Relaxed structures: amorphous SiO2/HfO2 with an oxide layer of 50% Ac and 50% Y

Each slab has the added oxide between SiO2 below and HfO2 above. Learned potentials melted, quenched and relaxed it. DFT then relaxed only its middle, for up to 12 steps.

A slab (Ac4Hf24O108Si24Y4), relaxed in r2SCAN:
164
Lattice="10.5 0 0 0 10.5 0 0 0 30" pbc="T T F"
O 4.233 2.712 5.431
O 6.726 3.791 5.361
O 1.91 1.123 5.82
O 9.252 4.657 5.857
Si 5.255 3.833 6.046
O 4.84 5.424 6.025
O 0.233 6.815 6.174
O 0.331 9.541 6.196
Si 3.357 1.663 6.347
Si 7.985 3.82 6.389
O 4.16 0.255 6.575
O 8.543 8.26 6.65
O 8.288 2.269 6.707
Si 10.364 5.351 6.812
Si 10.164 8.204 6.809
Si 1.011 0.326 6.922
O 1.026 4.237 6.955
O 6.202 9.382 7.049
O 4.175 7.852 7.181
Si 4.406 6.244 7.39
Si 4.647 9.438 7.428
O 10.489 1.35 7.627
O 2.946 2.609 7.628
O 5.408 3.419 7.643
Si 7.622 9.087 7.702
O 7.623 4.59 7.779
O 3.037 5.492 7.781
Si 8.918 1.454 7.945
Si 2.288 4.052 7.956
O 8.337 10.475 8.039
O 1.908 10.267 8.146
O 9.9 5.67 8.345
O 10.433 8.205 8.423
Si 6.268 4.406 8.632
O 5.475 5.844 8.599
O 4.267 9.809 8.969
O 7.386 8.302 9.088
O 8.599 2.178 9.343
Si 10.288 6.881 9.35
O 1.934 3.874 9.518
Si 2.831 10.425 9.484
O 2.93 1.444 9.971
O 6.483 3.712 10.06
O 1.107 6.67 10.316
Si 7.587 2.55 10.537
O 9.116 7.07 10.458
Si 2.576 2.872 10.644
Si 7.653 7.786 10.59
O 2.25 9.637 10.76
O 6.941 1.212 11.115
O 6.543 6.765 11.074
O 3.917 3.459 11.291
Y 5.065 5.352 11.465
O 7.638 9.139 11.459
O 8.446 3.332 11.664
O 1.506 2.749 11.86
Si 1.616 6.6 11.886
O 3.057 5.913 12.061
Si 7.404 0.032 12.198
Si 2.143 9.587 12.395
O 1.664 8.05 12.643
O 0.543 5.737 12.815
O 8.792 0.436 12.9
Y 10.246 2.019 12.892
Si 7.742 4.061 13.038
O 6.15 4.191 12.965
O 1.061 0.06 13.106
O 8.374 5.534 13.109
O 3.617 9.769 13.056
O 6.183 10.425 13.237
O 9.478 7.848 13.457
Si 9.703 6.293 13.604
Ac 3.086 3.514 13.79
Si 4.72 0.075 13.951
O 8.491 3.108 14.092
O 4.296 1.597 14.158
O 0.732 2.557 14.788
Ac 10.031 9.472 14.9
O 9.901 5.928 15.202
O 5.01 9.823 15.384
O 3.172 5.433 15.61
O 8.249 0.38 15.683
O 7.671 8.269 16.035
Si 1.102 2.641 16.372
Ac 8.255 2.624 16.386
O 6.866 4.591 16.405
Y 1.295 5.951 16.383
Hf 6.709 9.936 16.365
O 2.646 2.96 16.519
Y 8.096 6.33 16.632
O 0.202 3.976 16.983
O 0.389 7.853 16.995
O 0.386 1.391 17.145
O 6.199 1.387 17.258
Ac 4.635 4.425 17.27
O 6.699 6.567 18.488
O 6.595 9.533 18.491
O 9.246 6.096 18.627
O 3.996 6.492 18.662
O 4.084 9.647 18.836
O 1.32 9.791 18.822
O 9.323 9.772 18.785
Hf 5.283 0.828 18.92
O 4.163 2.504 18.872
O 9.062 2.68 18.869
O 1.389 5.763 18.876
Hf 0.143 8.116 18.936
Hf 10.415 4.357 19.009
Hf 5.38 7.953 19.149
Hf 0.2 0.972 19.164
O 1.235 2.928 19.381
O 6.904 4.376 20.143
O 6.872 1.044 20.158
Hf 7.845 6.19 20.168
Hf 2.842 6.277 20.252
Hf 2.702 9.667 20.342
Hf 8.001 9.692 20.265
Hf 2.927 2.543 20.415
O 1.622 7.905 20.37
Hf 7.919 2.762 20.525
O 1.68 0.892 20.615
O 9.313 7.923 20.635
O 6.829 7.982 20.574
O 4.158 0.853 20.803
O 9.34 0.904 20.791
O 3.517 4.448 20.794
O 9.39 4.46 20.784
O 4.117 7.912 20.792
O 0.588 2.68 22.398
O 5.838 2.683 22.397
O 0.586 6.171 22.399
O 5.837 6.173 22.399
O 0.584 9.672 22.395
O 5.834 9.677 22.394
O 3.311 2.673 22.598
O 8.559 2.675 22.592
O 3.308 6.171 22.598
O 8.559 6.174 22.595
O 3.306 9.669 22.592
O 8.557 9.675 22.586
Hf 4.42 0.921 22.879
Hf 9.672 0.924 22.877
Hf 4.425 4.423 22.885
Hf 9.675 4.424 22.882
Hf 4.42 7.921 22.881
Hf 9.671 7.923 22.878
Hf 1.836 2.671 23.985
Hf 7.086 2.673 23.981
Hf 1.835 6.168 23.986
Hf 7.086 6.173 23.984
Hf 1.833 9.667 23.982
Hf 7.085 9.673 23.977
O 0.538 0.925 24.351
O 2.978 0.915 24.404
O 5.789 0.927 24.351
O 8.23 0.921 24.402
O 0.541 4.423 24.36
O 2.984 4.419 24.411
O 5.792 4.426 24.361
O 8.234 4.422 24.405
O 0.538 7.92 24.354
O 2.979 7.921 24.409
O 5.79 7.928 24.352
O 8.231 7.927 24.403

A slab (Ac4Hf24O108Si24Y4), relaxed in r2SCAN:
164
Lattice="10.5 0 0 0 10.5 0 0 0 30" pbc="T T F"
O 2.177 1.953 5.314
O 4.917 3.121 5.576
O 10.025 1.533 5.732
O 7.594 2.522 5.829
O 1.139 9.95 5.834
O 7.888 10.375 5.961
Si 1.027 1.058 6.093
Si 3.613 2.255 6.087
O 4.228 0.771 6.261
Si 8.544 1.323 6.377
Si 6.32 3.353 6.413
O 6.665 4.953 6.421
O 7.317 7.693 6.358
O 0.892 7.412 6.573
O 9.104 5.886 6.694
O 3.289 8.769 6.712
O 0.946 4.78 6.915
Si 1.653 8.799 6.881
Si 7.544 6.204 7.001
Si 7.343 9.203 6.961
Si 0.102 6.146 7.223
Si 4.272 9.977 7.231
O 3.107 3.1 7.387
O 5.803 9.532 7.353
O 1.308 1.248 7.698
O 6.145 2.661 7.892
Si 2.081 4.221 7.923
O 8.712 1.345 8.021
O 8.376 9.32 8.241
O 3.034 5.487 8.278
O 1.35 9.315 8.423
O 3.615 0.023 8.616
O 7.179 6.339 8.58
Si 2.012 0.276 8.809
O 10.498 6.438 8.802
Si 8.544 0.18 9.145
O 1.141 3.945 9.269
Si 6.447 2.201 9.428
O 7.088 0.705 9.707
O 5.783 8.017 9.669
Si 0.352 5.289 9.88
O 7.526 3.272 10.006
Si 3.095 5.897 9.968
Si 7.039 7.051 10.048
O 9.631 0.078 10.321
O 1.804 0.812 10.279
O 5.088 2.111 10.331
O 3.438 7.456 10.287
O 9.608 4.774 10.726
O 1.53 5.912 10.798
Si 4.686 8.431 10.753
O 4.537 10.039 10.768
O 3.724 4.772 10.886
O 8.019 7.976 10.912
O 6.626 5.789 11.034
Si 8.598 3.576 11.155
Si 4.834 0.953 11.466
O 9.478 2.312 11.554
Si 2.059 0.259 11.803
Si 9.693 0.723 11.845
O 2.261 9.247 12.091
O 3.336 1.286 12.211
Ac 2.155 3.589 12.348
O 5.142 8.11 12.266
O 0.709 0.846 12.497
O 7.917 4.04 12.541
O 5.989 0.923 12.556
Si 6.928 5.388 12.572
Y 7.252 8.795 12.828
O 8.692 10.489 12.824
O 5.722 4.658 13.347
O 7.641 6.581 13.395
Ac 2.906 7.397 13.405
O 3.045 4.892 14.077
Y 6.684 2.215 14.176
O 0.339 3.785 14.26
O 4.89 7.184 14.744
O 8.855 2.013 15.173
Hf 5.082 5.256 15.187
O 7.509 8.898 15.178
Si 10.342 2.668 15.345
O 5.578 0.795 15.387
O 0.935 6.728 15.409
O 1.104 1.629 15.492
O 2.535 8.779 15.458
O 5.428 3.259 15.626
Ac 8.768 6.867 15.607
Y 1.749 4.763 15.904
O 10.305 8.903 16.113
O 6.86 5.461 16.245
Si 1.249 8.157 16.235
Ac 5.028 9.09 16.185
Y 8.683 10.482 16.343
O 3.651 5.532 16.597
O 0.058 3.52 16.812
Hf 5.121 1.945 17.13
O 3.068 3.056 17.315
O 3.595 0.517 17.399
Hf 1.702 1.49 17.435
O 6.835 0.808 17.556
O 10.217 0.863 17.621
O 1.616 7.835 17.788
O 8.409 6.69 18.087
O 5.476 3.711 18.323
Hf 7.011 5.107 18.255
Hf 3.719 4.767 18.402
O 1.59 5.221 18.353
O 5.194 6.373 18.369
O 8.534 9.413 18.618
O 8.524 3.926 18.682
O 5.216 9.242 18.729
Hf 10.466 4.019 18.9
O 1.674 10.452 18.909
O 1.242 2.455 19.278
Hf 6.902 0.022 19.411
Hf 3.564 10.305 19.427
Hf 10.177 10.448 19.391
O 5.079 1.298 19.523
Hf 1.564 7.115 19.652
O 8.577 1.222 19.803
Hf 8.602 7.536 19.87
Hf 5.159 7.505 19.968
O 10.469 8.434 20.035
O 10.325 5.81 20.102
O 3.352 5.864 20.141
O 3.235 8.405 20.104
O 6.914 5.953 20.184
O 6.913 8.572 20.387
O 3.354 3.319 20.971
O 10.271 3.36 21.012
O 6.807 3.301 21.085
O 3.22 0.768 21.246
O 0.043 0.774 21.292
O 6.733 0.794 21.36
Hf 1.587 2.341 21.468
Hf 5.086 2.299 21.467
Hf 8.506 2.315 21.518
O 1.566 6.755 21.906
O 5.068 6.755 21.9
O 8.58 6.751 21.905
Hf 3.338 5.221 22.103
Hf 6.842 5.219 22.102
Hf 10.338 5.218 22.104
O 1.587 4.232 22.601
O 5.088 4.235 22.6
O 8.586 4.228 22.61
O 1.571 9.326 22.582
O 5.076 9.327 22.571
O 8.571 9.322 22.585
Hf 3.318 10.427 23.12
Hf 6.819 10.426 23.131
Hf 10.317 10.424 23.13
O 1.576 1.262 23.285
O 5.075 1.262 23.287
O 8.578 1.258 23.303
Hf 1.573 7.658 23.711
Hf 5.074 7.663 23.706
Hf 8.577 7.654 23.713
O 3.327 6.407 23.843
O 6.828 6.409 23.84
O 10.328 6.404 23.849
O 3.329 8.849 24.423
O 6.817 8.847 24.431
O 10.323 8.844 24.431

A slab (Ac4Hf24O108Si24Y4), relaxed in r2SCAN:
164
Lattice="10.5 0 0 0 10.5 0 0 0 30" pbc="T T F"
O 7.251 0.693 5.483
O 0.292 7.362 5.514
O 4.544 0.043 5.567
O 1.915 9.595 5.638
O 9.718 9.804 5.599
O 3.735 7.748 5.708
O 0.119 4.393 5.931
O 5.562 2.706 5.957
Si 5.759 1.071 6.12
Si 0.486 8.895 6.083
Si 3.477 9.357 6.089
Si 8.717 0.44 6.215
O 9.642 1.796 6.213
O 4.323 5.068 6.213
Si 0.344 5.976 6.41
Si 3.5 6.407 6.67
Si 5.507 4.121 6.829
Si 10.071 3.192 6.926
O 1.92 6.02 6.888
O 6.832 5.11 6.96
O 9.479 6.137 7.34
O 5.866 0.78 7.716
O 8.721 3.647 7.69
O 0.529 8.757 7.717
O 3.595 9.379 7.717
O 8.28 10.356 7.686
Si 8.234 5.179 7.827
O 0.654 3.058 8.142
O 4.152 6.838 8.097
O 6.113 8.684 8.103
O 5.189 3.599 8.337
Si 6.819 10.139 8.37
Si 4.563 8.34 8.521
O 0.574 0.648 8.713
Si 0.458 9.596 9.089
Si 1.218 2.045 9.24
O 2.788 2.008 9.183
O 7.492 5.235 9.289
Si 6.328 4.095 9.542
O 9.543 9.422 9.876
O 6.977 10.288 9.961
O 7.082 2.747 10.104
O 4.22 8.533 10.079
O 1.608 9.026 10.066
Ac 4.503 1.535 10.564
O 0.599 2.544 10.684
O 5.367 4.582 10.732
Si 8.38 9.989 10.82
Si 2.918 8.97 11.045
O 8.663 0.97 11.434
Si 7.659 2.248 11.604
O 3.314 10.402 11.59
O 6.241 6.932 11.696
Si 1.16 3.418 11.929
O 8.089 8.827 11.872
O 2.794 2.849 12.045
Si 5.465 5.552 12.045
O 0.743 4.914 12.142
O 2.635 7.918 12.241
O 6.334 1.802 12.392
O 8.441 3.467 12.352
O 3.977 5.752 12.505
O 8.527 6.199 12.638
Si 7.479 7.515 12.595
O 6.35 4.763 13.194
Si 7.997 4.769 13.258
Si 3.297 6.963 13.384
O 0.965 2.852 13.54
Si 2.575 2.48 13.66
O 2.71 0.947 14.133
O 7.149 7.868 14.098
O 4.409 7.666 14.292
O 2.324 6.162 14.393
O 3.662 3.294 14.49
Y 0.426 5.132 14.454
Ac 5.826 1.966 14.838
O 8.555 4.699 14.771
Si 2.578 0.519 15.718
O 0.004 6.936 15.679
Y 8.467 7.34 15.689
O 2.564 9.409 15.719
O 6.476 10.266 15.828
Y 4.705 8.88 15.977
O 7.908 2.089 16.214
O 1.242 3.975 16.197
Ac 3.544 4.983 16.286
O 4.028 0.949 16.379
O 1.26 1.079 16.447
O 5.808 3.843 16.451
O 8.962 9.138 16.785
Hf 7.689 3.891 17.131
Hf 7.872 0.266 17.157
O 7.839 5.997 17.245
O 3.877 7.343 17.293
Ac 0.92 8.537 17.307
Hf 0.671 2.675 17.602
O 9.588 1.252 18.121
O 9.682 4.099 18.069
O 2.889 10.097 18.541
O 6.396 0.244 18.603
Y 4.28 1.272 18.64
O 2.42 2.765 18.597
O 2.994 5.377 18.744
O 6.214 8.084 18.667
O 7.262 3.2 18.972
O 5.971 5.517 18.97
Hf 7.629 6.712 19.108
Hf 4.419 6.803 19.139
O 9.886 9.478 19.281
O 9.699 6.586 19.356
O 0.172 2.711 20.02
O 1.496 7.979 20.012
Hf 9.796 0.86 20.055
O 4.518 2.914 20.11
Hf 9.841 4.534 20.063
Hf 2.784 4.094 20.2
Hf 6.31 9.495 20.244
Hf 6.111 4.047 20.341
Hf 2.757 9.466 20.374
O 4.436 8.239 20.475
O 7.922 8.119 20.603
Hf 10.038 8.126 20.616
O 4.572 0.209 20.741
O 7.962 5.226 20.739
O 7.987 0.364 20.838
O 1.073 5.188 20.807
O 1.079 0.179 20.877
O 4.414 5.363 20.864
O 6.278 4.149 22.455
O 2.778 4.151 22.457
O 9.775 4.151 22.458
O 2.779 9.402 22.454
O 6.276 9.398 22.456
O 9.775 9.401 22.453
O 2.778 1.428 22.65
O 9.776 1.427 22.649
O 2.776 6.676 22.648
O 6.277 6.673 22.65
O 9.776 6.676 22.649
O 6.277 1.425 22.65
Hf 1.027 0.313 22.937
Hf 4.526 0.311 22.941
Hf 8.026 0.31 22.94
Hf 1.026 5.562 22.941
Hf 4.526 5.56 22.938
Hf 8.026 5.56 22.941
Hf 2.778 2.896 24.041
Hf 6.278 2.895 24.039
Hf 9.777 2.896 24.04
Hf 2.778 8.146 24.037
Hf 6.277 8.144 24.039
Hf 9.777 8.146 24.037
O 1.027 4.19 24.413
O 4.528 4.187 24.412
O 8.024 4.187 24.413
O 1.026 9.439 24.406
O 4.526 9.437 24.413
O 8.027 9.437 24.412
O 1.027 1.748 24.465
O 4.527 1.746 24.467
O 8.027 1.746 24.466
O 1.027 6.999 24.465
O 4.526 6.996 24.463
O 8.027 6.996 24.466

A slab (Ac4Hf24O108Si24Y4), relaxed in r2SCAN:
164
Lattice="10.5 0 0 0 10.5 0 0 0 29" pbc="T T F"
O 6.674 5.241 5.138
O 9.338 4.465 5.279
O 5.724 2.921 5.382
O 8.583 6.984 5.367
O 5.652 0.36 5.512
O 3.814 4.537 5.593
O 0.122 8.522 5.61
O 7.84 9.416 5.606
O 0.932 2.723 5.655
Si 5.435 4.437 5.837
Si 8.158 5.497 5.768
O 5.369 8.294 5.758
O 1.144 0.239 5.853
O 3.397 1.702 5.945
O 3.029 6.829 5.974
Si 9.041 8.372 6.024
Si 5.002 1.686 6.128
Si 0.051 3.935 6.232
Si 6.322 9.556 6.172
Si 1.845 1.586 6.355
O 1.177 5.092 6.455
O 2.973 9.179 6.499
Si 1.333 9.261 6.456
Si 2.759 5.348 6.556
Si 4.019 7.942 6.59
O 5.596 4.886 7.399
O 8.157 5.403 7.395
O 9.838 3.473 7.627
O 8.956 8.503 7.646
O 5.412 1.902 7.673
O 6.14 9.698 7.79
O 1.737 1.59 7.975
O 4.577 7.365 8.027
O 0.969 8.95 8.013
O 3.217 5.222 8.139
Si 8.679 4.283 8.445
Si 4.744 5.787 8.452
O 9.903 0.354 8.708
Si 9.995 9.21 8.658
O 7.448 3.324 8.904
Si 6.187 2.318 9.004
Si 0.768 1.217 9.253
Si 6.217 9.943 9.378
O 6.836 0.954 9.679
O 4.98 2.929 9.877
O 9.318 4.787 9.855
O 7.244 8.815 9.945
O 0.479 2.664 9.967
O 5.251 5.513 9.954
O 9.859 8.654 10.181
O 4.831 9.978 10.222
O 1.41 0.245 10.335
Si 10.17 3.707 10.882
Si 5.199 4.159 10.914
Si 8.427 8.721 11.031
O 9.008 2.95 11.687
O 6.539 3.751 11.683
O 3.955 4.264 11.928
Y 1.306 9.323 11.866
Si 4.718 10.128 11.868
O 0.251 4.702 11.999
O 8.617 7.453 12.02
O 2.425 7.453 12.064
O 8.38 9.939 12.073
Y 8.063 5.191 12.219
Y 7.503 1.555 12.308
O 5.572 8.826 12.351
O 3.222 10.084 12.484
O 5.402 0.914 12.556
O 6.3 6.294 12.572
Si 5.886 7.603 13.335
Si 3.695 4.106 13.501
Si 2.93 7.14 13.515
O 0.009 9.78 13.76
O 2.827 5.494 13.929
Hf 8.898 8.496 13.883
O 2.777 2.909 13.972
O 4.493 7.267 14.105
O 8.419 1.412 14.201
O 7.854 4.476 14.297
O 5.049 4.233 14.441
Ac 0.336 4.502 14.433
O 9.86 6.963 14.527
O 6.921 8.116 14.517
O 2.279 7.996 14.694
Ac 3.49 0.613 14.809
Hf 9.838 0.691 15.248
Si 6.548 4.201 15.199
O 0.359 2.438 15.602
O 8.745 9.455 15.752
O 6.657 2.821 16.041
O 5.134 9.847 16.007
Y 3.955 6.034 16.051
O 1.22 0.031 16.162
O 6.235 5.444 16.269
O 1.529 5.593 16.294
Ac 0.695 8.115 16.413
Hf 6.788 9.102 16.613
O 3.226 1.607 17.047
Hf 1.315 1.755 17.348
O 9.404 1.165 17.401
O 3.711 4.455 17.624
Hf 7.522 2.171 17.711
O 2.974 7.137 17.729
O 8.351 7.457 17.692
O 6.903 0.227 17.81
O 8.3 4.207 17.831
O 5.74 7.753 17.848
Hf 7.108 5.945 18.06
Hf 1.89 5.266 18.203
O 0.749 3.575 18.348
O 0.102 9.005 18.665
Ac 4.465 0.528 18.851
O 5.968 2.666 18.883
O 1.065 0.907 19.105
O 0.23 6.032 19.062
Hf 9.751 0.327 19.314
Hf 4.252 7.355 19.293
Hf 4.541 3.932 19.411
Hf 9.601 4.162 19.371
O 5.667 5.704 19.399
Hf 9.435 7.645 19.429
O 8.709 2.264 19.699
O 3.467 9.073 19.826
O 3.325 2.439 19.874
O 3.105 5.683 19.887
O 8.335 5.792 19.863
O 8.406 9.307 19.95
O 4.432 0.503 21.514
O 9.683 0.512 21.519
O 4.426 4.007 21.509
O 9.677 4.021 21.516
O 4.433 7.502 21.517
O 9.685 7.526 21.526
O 1.902 0.51 21.711
O 7.152 0.511 21.715
O 1.896 4.01 21.702
O 7.149 4.016 21.709
O 1.903 7.513 21.714
O 7.155 7.515 21.721
Hf 3.013 2.261 21.991
Hf 8.262 2.265 21.996
Hf 3.017 5.759 21.992
Hf 8.267 5.765 22.005
Hf 3.018 9.26 21.998
Hf 8.271 9.265 22.01
Hf 0.429 0.514 23.104
Hf 5.678 0.508 23.102
Hf 0.429 4.013 23.099
Hf 5.674 4.009 23.097
Hf 0.434 7.515 23.109
Hf 5.68 7.507 23.105
O 1.572 2.264 23.521
O 4.377 2.26 23.468
O 6.819 2.261 23.521
O 9.628 2.272 23.47
O 1.578 5.759 23.52
O 4.381 5.752 23.471
O 6.824 5.758 23.53
O 9.636 5.769 23.479
O 1.578 9.265 23.526
O 4.383 9.256 23.475
O 6.824 9.261 23.532
O 9.634 9.273 23.49

A slab (Ac4Hf24O108Si24Y4), relaxed in r2SCAN:
164
Lattice="10.5 0 0 0 10.5 0 0 0 29" pbc="T T F"
O 9.456 5.36 5.011
O 6.75 5.894 5.033
O 4.896 7.964 5.007
O 4.37 0.25 5.308
O 0.571 7.324 5.308
O 1.628 4.806 5.394
O 2.514 9.02 5.409
O 4.18 5.397 5.465
Si 5.356 6.507 5.626
Si 0.357 5.767 5.747
Si 4.083 9.208 5.732
O 6.089 2.103 5.774
O 3.513 2.834 5.753
Si 8.049 5.33 5.838
O 0.042 10.028 5.762
Si 1.043 8.726 5.968
Si 4.574 1.642 6.126
Si 3.06 4.377 6.066
O 7.927 3.803 6.346
O 8.487 1.21 6.543
Si 7.349 2.369 6.755
Si 9.803 0.37 6.966
O 8.207 6.273 7.159
O 5.62 6.753 7.209
O 4.476 9.098 7.312
O 0.142 5.611 7.368
O 1.114 8.47 7.56
O 4.504 1.344 7.73
O 0.369 1.413 7.67
O 2.906 4.525 7.689
Si 4.758 7.742 8.146
O 9.441 9.755 8.094
O 6.78 2.412 8.291
Si 9.351 6.058 8.273
O 3.315 7.041 8.313
Si 0.017 8.71 8.718
Si 2.836 5.631 8.875
Si 5.405 1.881 8.968
O 9.529 7.462 9.001
Si 0.199 1.835 9.252
O 1.32 5.909 9.335
O 0.939 3.261 9.384
O 9.414 4.966 9.517
O 5.374 8.157 9.544
O 9.138 1.931 9.694
O 5.013 3.227 9.836
Si 0.461 4.682 9.928
O 5.505 0.74 10.087
O 0.864 8.847 10.066
O 0.73 0.883 10.429
O 3.435 5.242 10.362
O 6.786 5.273 10.421
Si 6.174 3.797 10.815
O 3.133 1.051 11.021
O 7.165 2.585 11.129
Si 5.625 8.477 11.128
Si 8.642 1.951 11.252
O 7.158 8.818 11.367
Si 4.652 0.697 11.494
O 0.99 4.85 11.473
Si 1.095 8.343 11.591
Si 1.712 0.739 11.713
Si 2.503 5.601 11.669
O 2.243 7.201 11.747
O 4.682 9.598 11.837
Si 6.423 5.946 11.917
O 5.255 7.051 11.874
O 8.852 0.6 12.172
O 9.462 3.003 12.196
O 5.744 4.433 12.309
O 10.238 7.796 12.26
O 1.655 9.697 12.336
O 4.96 1.699 12.707
O 7.678 6.435 12.761
O 1.362 1.632 13.019
Y 8.497 8.835 12.951
O 2.982 5.029 13.071
Ac 9.752 5.259 13.287
Hf 9.831 1.653 13.849
Y 4.399 3.502 13.88
O 5.297 5.353 14.835
O 0.108 0.144 14.92
O 8.08 1.184 14.882
O 10.135 3.249 14.949
O 0.57 6.536 14.909
O 8.751 8.318 15.189
O 3.793 8.856 15.18
Ac 2.512 0.397 15.282
O 8.498 5.52 15.351
Ac 2.895 6.329 15.401
O 4.739 1.937 15.541
O 3.082 3.861 15.785
Hf 6.571 1.527 16.229
Hf 6.637 5.526 16.185
Hf 9.79 6.966 16.329
O 6.966 3.534 16.419
Y 9.121 10.107 16.403
O 6.605 10.064 16.655
Y 9.181 3.635 16.843
Hf 4.953 8.885 16.776
O 6.08 7.219 17.125
Hf 4.174 3.319 17.342
O 8.456 1.477 17.541
O 10.289 8.584 17.483
O 3.731 10.325 17.533
O 1.187 0.661 17.627
O 1.056 6.078 17.571
O 3.46 7.524 17.552
O 8.632 5.8 17.683
O 5.033 5.02 17.778
O 5.385 1.845 18.07
O 2.706 3.412 18.713
O 0.149 3.479 18.65
Ac 1.729 8.766 18.853
Hf 4.835 6.738 18.951
Hf 1.34 1.842 19.108
O 7.932 3.604 19.149
O 5.088 8.786 19.073
Hf 1.362 5.089 19.196
Hf 4.829 0.261 19.296
Hf 8.299 1.748 19.489
Hf 8.32 5.452 19.581
O 2.983 0.812 19.936
O 3.014 6.273 19.864
O 6.593 6.311 19.946
O 6.673 0.809 20.018
O 10.135 1.085 19.975
O 10.21 6.077 19.991
O 1.355 4.799 21.619
O 4.861 4.799 21.621
O 8.355 4.796 21.623
O 1.354 10.048 21.619
O 4.864 10.048 21.62
O 8.355 10.047 21.623
O 1.354 2.072 21.812
O 4.857 2.074 21.814
O 8.354 2.071 21.819
O 1.356 7.323 21.811
O 4.859 7.323 21.815
O 8.357 7.322 21.817
Hf 3.106 0.959 22.103
Hf 6.605 0.956 22.108
Hf 10.104 0.957 22.106
Hf 3.107 6.209 22.103
Hf 6.607 6.207 22.107
Hf 10.105 6.208 22.105
Hf 1.355 3.543 23.201
Hf 4.856 3.543 23.203
Hf 8.355 3.542 23.206
Hf 1.358 8.793 23.201
Hf 4.86 8.793 23.204
Hf 8.358 8.792 23.206
O 3.104 2.395 23.627
O 6.603 2.392 23.633
O 10.106 2.394 23.63
O 3.105 4.835 23.573
O 6.605 4.833 23.58
O 10.104 4.835 23.577
O 3.107 7.645 23.628
O 6.608 7.642 23.632
O 10.109 7.644 23.629
O 3.107 10.085 23.572
O 6.606 10.083 23.582
O 10.106 10.085 23.578

A slab (Ac4Hf24O108Si24Y4), relaxed in r2SCAN:
164
Lattice="10.5 0 0 0 10.5 0 0 0 30" pbc="T T F"
O 3.771 7.743 5.426
O 9.585 5.311 5.529
O 9.933 0.17 5.704
O 9.465 2.635 5.652
O 1.26 6.575 5.703
O 5.697 9.625 5.706
O 1.648 9.165 5.804
O 7.476 1.032 6.067
Si 2.315 7.725 6.122
O 9.752 8.157 6.082
O 6.062 6.858 6.197
Si 5.131 8.196 6.213
Si 10.224 6.617 6.267
Si 9.016 1.282 6.42
O 4.958 1.707 6.403
Si 0.182 9.459 6.42
Si 6.038 0.501 6.529
Si 9.757 3.975 6.457
O 5.662 4.224 6.771
O 0.708 3.971 7.175
Si 4.71 3.021 7.341
O 3.136 3.356 7.369
Si 5.891 5.716 7.371
O 8.655 4.036 7.646
O 2.402 7.455 7.732
O 9.818 6.382 7.839
O 4.741 8.423 7.784
O 9.345 1.273 8.041
O 0.458 9.829 7.996
O 6.136 0.165 8.089
Si 1.774 3.389 8.24
O 4.539 5.926 8.262
O 7.151 5.95 8.36
Si 8.667 5.42 8.48
Si 3.788 7.325 8.539
O 1.317 1.88 8.671
Si 0.189 0.711 8.829
O 5.104 2.772 8.885
O 1.6 4.334 9.531
Si 6.396 10.423 9.638
O 9.375 5.083 9.94
O 7.87 0.383 9.958
O 3.467 7.428 10.115
O 6.218 8.877 10.133
O 10.437 0.57 10.449
O 5.315 0.828 10.532
Si 5.33 2.468 10.467
Si 0.445 5.024 10.515
O 0.949 6.558 10.649
O 1.46 9.046 10.618
O 6.803 2.954 11.044
Si 2.089 7.615 10.962
O 4.276 3.221 11.438
Si 0.629 10.046 11.561
Si 6.437 8.597 11.72
Y 8.226 1.271 11.766
O 0.581 4.277 11.903
O 6.922 7.108 12.051
O 9.837 9.277 12.294
O 4.923 8.772 12.411
O 7.081 9.942 12.425
O 1.579 0.363 12.514
Ac 6.191 4.845 12.538
O 2.497 7.612 12.552
Ac 2.059 2.603 12.734
O 9.781 2.198 13.224
Si 3.992 7.77 13.244
O 4.402 6.212 13.474
O 9.73 6.96 13.845
Si 9.522 8.611 13.759
O 7.316 2.084 13.945
O 8.472 4.499 14.012
O 4.29 2.131 14.283
Si 8.735 2.802 14.276
Ac 5.66 0.083 14.385
O 8.124 8.848 14.552
O 0.19 9.336 14.635
O 3.86 8.443 14.711
Si 9.391 5.653 14.77
O 0.319 4.974 15.176
O 1.948 2.65 15.412
Ac 2.522 6.42 15.394
O 9.268 2.769 15.827
Hf 3.868 2.747 16.059
O 4.702 4.546 16.184
O 8.64 6.054 16.172
Si 0.561 9.306 16.195
Hf 0.535 3.422 16.488
Y 7.976 8.138 16.546
O 1.102 7.86 16.552
O 4.983 1.215 16.745
O 1.573 10.474 16.654
O 6.233 9.332 16.934
O 9.593 9.622 17.005
O 2.152 4.74 17.11
Y 5.278 5.445 18.028
Hf 5.503 0.042 18.223
O 3.015 2.154 18.216
O 0.111 1.634 18.338
O 7.079 6.851 18.316
O 0.088 4.124 18.383
O 3.502 6.936 18.37
Hf 1.936 0.46 18.511
O 7.311 1.014 18.596
Y 8.732 5.295 18.603
Hf 9.204 0.201 18.715
O 6.79 3.994 18.72
O 0.119 6.625 18.698
Hf 1.895 5.495 18.906
O 3.529 9.808 18.899
O 3.878 4.566 19.366
O 0.55 9.719 19.415
O 8.614 8.982 19.558
O 5.669 9.198 19.874
Hf 7.211 2.565 19.991
Hf 3.805 8.045 19.966
Hf 3.446 2.838 20.082
Hf 0.081 2.869 20.061
Hf 7.043 7.793 20.102
Hf 10.449 7.941 20.093
O 8.834 3.831 20.266
O 5.281 1.808 20.37
O 1.687 4.083 20.38
O 8.984 1.323 20.513
O 1.829 1.472 20.505
O 5.31 6.722 20.535
O 1.918 7.095 20.506
O 8.787 6.667 20.586
O 0.085 2.663 22.192
O 3.591 2.662 22.186
O 7.089 2.663 22.189
O 0.09 7.913 22.202
O 3.592 7.914 22.202
O 7.093 7.917 22.203
O 0.089 0.136 22.389
O 3.59 0.134 22.389
O 7.09 0.135 22.396
O 0.091 5.388 22.39
O 3.591 5.388 22.385
O 7.09 5.39 22.391
Hf 1.84 1.252 22.672
Hf 5.339 1.25 22.674
Hf 8.839 1.253 22.678
Hf 1.841 6.505 22.683
Hf 5.34 6.505 22.682
Hf 8.841 6.506 22.684
Hf 0.089 3.916 23.776
Hf 3.59 3.915 23.771
Hf 7.088 3.915 23.774
Hf 0.09 9.17 23.785
Hf 3.589 9.169 23.786
Hf 7.09 9.167 23.789
O 1.841 2.623 24.141
O 5.338 2.621 24.143
O 8.836 2.623 24.149
O 1.841 5.064 24.204
O 5.337 5.062 24.203
O 8.839 5.063 24.204
O 1.84 7.875 24.156
O 5.341 7.873 24.158
O 8.843 7.875 24.159
O 1.84 10.319 24.207
O 5.336 10.316 24.21
O 8.841 10.318 24.21
